Relaxed structures: Pnma PbCl2(001) on Pnma BaCl2(001)

1 cell of PbCl2(001) on 1 of BaCl2(001), with [010] along [010]; the film is strained by +4.1% and +3.4% in the plane and −3.1% along its normal. The learned potential PET-MAD placed the film on the substrate, for up to three pairs of terminations. DFT then relaxed up to 6 Å on each side of the interface, with the rest of the substrate held and the rest of the film rigid, and the same atoms of each slab alone.

The interface (8 Ba, 32 Cl and 8 Pb atoms), relaxed in r2SCAN+rVV10:
48
Lattice="4.7076 0 0 0 7.8231 0 0 0 48" pbc="T T F"
Cl 3.527 7.705 6.546
Ba 1.172 5.918 7.225
Cl 1.17 2.825 7.287
Cl 3.528 4.966 8.854
Ba 3.517 1.917 9.138
Cl 1.172 7.586 9.8
Cl 1.179 3.673 11.236
Ba 3.531 5.859 11.747
Cl 3.531 1.125 12.215
Cl 1.177 6.699 13.518
Ba 1.177 1.964 13.986
Cl 3.531 4.143 14.481
Cl 3.531 0.231 15.963
Ba 1.177 5.876 16.458
Cl 1.177 2.787 16.926
Cl 3.531 5.036 18.23
Ba 3.531 1.947 18.697
Cl 1.18 7.577 19.193
Cl 1.182 3.669 20.654
Ba 3.537 5.845 21.204
Cl 3.535 1.089 21.624
Cl 1.184 6.684 23.059
Ba 1.181 1.999 23.38
Cl 3.535 4.082 23.834
Cl 3.541 0.341 25.356
Pb 1.205 5.944 25.96
Cl 1.19 2.97 26.32
Cl 3.553 5.184 27.473
Pb 3.546 1.878 27.696
Cl 1.198 7.805 28.178
Cl 1.202 3.796 29.852
Pb 3.544 5.745 30.468
Cl 3.554 1.09 30.629
Cl 1.192 6.706 31.905
Pb 1.198 2.033 32.07
Cl 3.552 4.011 32.677
Cl 3.549 0.117 34.238
Pb 1.199 5.952 34.844
Cl 1.205 2.79 35.006
Cl 3.548 4.994 36.291
Pb 3.56 1.835 36.453
Cl 1.197 7.692 37.041
Cl 1.193 3.57 38.566
Cl 3.55 0.895 39.428
Pb 3.532 5.694 39.413
Pb 1.188 2.004 40.71
Cl 1.186 6.518 40.813
Cl 3.548 3.717 41.454

The slab of Pnma BaCl2(001) alone (8 Ba and 16 Cl atoms), relaxed in r2SCAN+rVV10:
24
Lattice="4.7076 0 0 0 7.8231 0 0 0 30.72" pbc="T T F"
Cl 3.527 7.705 6.684
Cl 1.17 2.825 7.425
Ba 1.172 5.918 7.363
Cl 3.528 4.966 8.992
Ba 3.517 1.917 9.276
Cl 1.172 7.586 9.938
Cl 1.179 3.673 11.373
Ba 3.531 5.859 11.885
Cl 3.531 1.125 12.353
Cl 1.177 6.699 13.656
Ba 1.177 1.964 14.124
Cl 3.531 4.143 14.619
Cl 3.531 0.231 16.101
Ba 1.177 5.876 16.596
Cl 1.177 2.787 17.064
Cl 3.531 5.036 18.368
Ba 3.531 1.947 18.835
Cl 1.179 7.588 19.34
Cl 1.182 3.683 20.78
Ba 3.535 5.831 21.451
Cl 3.536 1.058 21.727
Cl 1.177 6.746 23.296
Ba 1.182 2.012 23.357
Cl 3.535 3.791 24.036

The strained slab of Pnma PbCl2(001) alone (16 Cl and 8 Pb atoms), relaxed in r2SCAN+rVV10:
24
Lattice="4.7076 0 0 0 7.8231 0 0 0 30.24" pbc="T T F"
Cl 3.553 7.648 7.127
Cl 1.199 2.619 7.772
Pb 1.2 5.937 7.87
Cl 3.553 4.821 9.148
Pb 3.551 1.799 9.172
Cl 1.201 7.488 10.02
Cl 1.199 3.786 11.53
Pb 3.544 5.745 12.126
Cl 3.554 1.09 12.287
Cl 1.192 6.706 13.564
Pb 1.198 2.033 13.729
Cl 3.552 4.011 14.335
Cl 3.549 0.117 15.896
Pb 1.199 5.952 16.503
Cl 1.205 2.79 16.665
Cl 3.548 4.994 17.949
Pb 3.56 1.835 18.111
Cl 1.197 7.692 18.7
Cl 1.193 3.57 20.225
Cl 3.55 0.895 21.086
Pb 3.532 5.694 21.071
Pb 1.188 2.004 22.369
Cl 1.186 6.518 22.472
Cl 3.548 3.717 23.113
